Relaxed structures: Pm-3m YPt3(111) on Fm-3m Au(111)

1 cell of YPt3(111) on 4 of Au(111), with [1-10] along [10-1]; the film is strained by +0.6% and +0.6% in the plane and −0.3% along its normal. The learned potential PET-MAD placed the film on the substrate, for up to three pairs of terminations. DFT then relaxed up to 6 Å on each side of the interface, with the rest of the substrate held and the rest of the film rigid, and the same atoms of each slab alone.

The interface (20 Au, 15 Pt and 5 Y atoms), relaxed in r2SCAN+rVV10:
40
Lattice="5.8147 0 0 -2.9074 5.0357 0 0 0 34.56" pbc="T T F"
Au 0.001 1.676 6.543
Au 2.909 1.676 6.543
Au -1.452 4.194 6.543
Au 1.455 4.194 6.543
Au 1.454 2.514 8.971
Au 4.361 2.514 8.971
Au 0 5.032 8.971
Au 2.908 5.032 8.971
Au 1.454 0.839 11.342
Au 4.361 0.839 11.342
Au 0 3.357 11.342
Au 2.907 3.357 11.342
Au 0.015 1.672 13.706
Au 2.918 1.673 13.707
Au -1.441 4.194 13.707
Au 1.464 4.193 13.652
Au -1.431 2.509 16.046
Au 1.478 2.525 16.064
Au 0.041 5.016 16.074
Au 2.917 5.017 16.064
Pt 4.378 0.863 18.4
Pt -0.008 3.337 18.4
Pt 2.941 3.342 18.397
Y 1.47 0.835 18.502
Y 1.466 4.194 20.725
Pt 0.003 1.681 20.768
Pt 2.932 1.684 20.765
Pt -1.442 4.179 20.765
Y -1.443 2.517 23.095
Pt 1.464 2.517 23.095
Pt -2.897 5.034 23.095
Pt 0.011 5.034 23.095
Y 1.464 0.84 25.428
Pt 4.371 0.817 25.433
Pt 0.03 3.371 25.433
Pt 2.897 3.369 25.434
Pt 0.021 1.673 27.729
Pt 2.907 1.676 27.729
Pt -1.443 4.215 27.728
Y 1.462 4.199 27.938

The strained slab of Pm-3m YPt3(111) alone (15 Pt and 5 Y atoms), relaxed in r2SCAN+rVV10:
20
Lattice="5.8147 0 0 -2.9074 5.0357 0 0 0 23.04" pbc="T T F"
Y 1.474 0.834 6.711
Pt 4.382 0.825 6.909
Pt 0.028 3.356 6.908
Pt 2.914 3.361 6.906
Pt 0.034 1.664 9.176
Pt 2.906 1.665 9.18
Pt -1.438 4.213 9.18
Y 1.468 4.194 9.185
Y -1.443 2.516 11.521
Pt 1.465 2.516 11.521
Pt -2.897 5.034 11.521
Pt 0.011 5.034 11.521
Y 1.464 0.839 13.854
Pt 4.371 0.817 13.859
Pt 0.031 3.37 13.86
Pt 2.897 3.369 13.86
Pt 0.021 1.673 16.155
Pt 2.907 1.675 16.155
Pt -1.443 4.215 16.154
Y 1.462 4.199 16.364
